Relaxed crystal structures

Li8NbO6 (P-1), relaxed in r2SCAN+rVV10:
{"group": "P-1", "cell": {"a": 5.319, "b": 5.438, "c": 5.911, "alpha": 91.15, "beta": 115.83, "gamma": 119.01}, "sites": [["Li", "2i", 0.1281, 0.2355, 0.6368], ["Li", "2i", 0.2626, 0.4957, 0.3673], ["Li", "2i", 0.3016, 0.6336, 0.9759], ["Li", "2i", 0.4114, 0.8969, 0.6454], ["Nb", "1a", 0, 0, 0], ["O", "2i", 0.1312, 0.9061, 0.7543], ["O", "2i", 0.1564, 0.7624, 0.244], ["O", "2i", 0.4814, 0.3918, 0.2405]]}

Gd(SH)S (P21/m), relaxed in r2SCAN+rVV10:
{"group": "P2_1/m", "cell": {"a": 5.402, "b": 4.202, "c": 7.241, "beta": 109.3}, "sites": [["Gd", "2e", 0.169, 0.25, 0.3174], ["H", "2e", 0.5028, 0.25, 0.9235], ["S", "2e", 0.7205, 0.25, 0.4242], ["S", "2e", 0.7579, 0.25, 0.9397]]}

CrP2O7 (P21), relaxed in r2SCAN+rVV10:
{"group": "P2_1", "cell": {"a": 4.702, "b": 7.801, "c": 6.897, "beta": 106.82}, "sites": [["Cr", "2a", 0.2214, 0, 0.2279], ["P", "2a", 0.2228, 0.7354, 0.6039], ["P", "2a", 0.3918, 0.3168, 0.0052], ["O", "2a", 0.0467, 0.1859, 0.3291], ["O", "2a", 0.1321, 0.8372, 0.412], ["O", "2a", 0.1499, 0.4519, 0.9545], ["O", "2a", 0.2784, 0.1367, 0.0115], ["O", "2a", 0.4092, 0.8209, 0.1354], ["O", "2a", 0.4141, 0.8651, 0.7714], ["O", "2a", 0.4156, 0.5777, 0.5966]]}

Gd(SH)S (P21/c), relaxed in r2SCAN+rVV10:
{"group": "P2_1/c", "cell": {"a": 6.812, "b": 6.75, "c": 7.005, "beta": 102.26}, "sites": [["Gd", "4e", 0.3189, 0.0498, 0.2064], ["S", "4e", 0.4272, 0.7554, 0.4855], ["S", "4e", 0.0601, 0.3269, 0.3402], ["H", "4e", 0.9564, 0.1832, 0.4091]]}

Gd(SH)S (R-3m), relaxed in r2SCAN+rVV10:
{"group": "R-3m", "cell": {"a": 4.445, "c": 29.19}, "sites": [["Gd", "6c", 0, 0, 0.3963], ["S", "6c", 0, 0, 0.2994], ["S", "6c", 0, 0, 0.1156], ["H", "6c", 0, 0, 0.1617]]}
